Relaxed crystal structures

TlAgV2O6 (C2/c), relaxed in r2SCAN:
{"group": "C2/c", "cell": {"a": 10.743, "b": 10.183, "c": 5.839, "beta": 103.47}, "sites": [["Tl", "4e", 0, 0.2142, 0.25], ["Ag", "4e", 0, 0.6063, 0.25], ["V", "8f", 0.2139, 0.0822, 0.7834], ["O", "8f", 0.127, 0.4234, 0.1501], ["O", "8f", 0.1553, 0.0115, 0.0198], ["O", "8f", 0.1628, 0.2339, 0.7309]]}

KAgTa2O6 (R32), relaxed in r2SCAN:
{"group": "R32", "cell": {"a": 5.61, "c": 13.771}, "sites": [["K", "3a", 0, 0, 0], ["Ag", "3b", 0, 0, 0.5], ["Ta", "6c", 0, 0, 0.25], ["O", "9d", 0.5123, 0, 0], ["O", "9e", 0.4745, 0, 0.5]]}

RbAgTa2O6 (Fm-3m), relaxed in r2SCAN:
{"group": "Fm-3m", "cell": {"a": 7.99}, "sites": [["Rb", "4a", 0, 0, 0], ["Ag", "4b", 0.5, 0.5, 0.5], ["Ta", "8c", 0.25, 0.25, 0.25], ["O", "24d", 0, 0.25, 0.25]]}

KAgTa2O6 (Fm-3m), relaxed in r2SCAN:
{"group": "Fm-3m", "cell": {"a": 7.947}, "sites": [["K", "4a", 0, 0, 0], ["Ag", "4b", 0.5, 0.5, 0.5], ["Ta", "8c", 0.25, 0.25, 0.25], ["O", "24d", 0, 0.25, 0.25]]}

KAgNb2O6 (R3m), relaxed in r2SCAN:
{"group": "R3m", "cell": {"a": 5.646, "c": 13.884}, "sites": [["K", "3a", 0, 0, 0.01], ["Ag", "3a", 0, 0, 0.5157], ["Nb", "3a", 0, 0, 0.2659], ["Nb", "3a", 0, 0, 0.766], ["O", "9b", 0.5008, 0.4992, 0.0009], ["O", "9b", 0.4996, 0.5004, 0.5022]]}
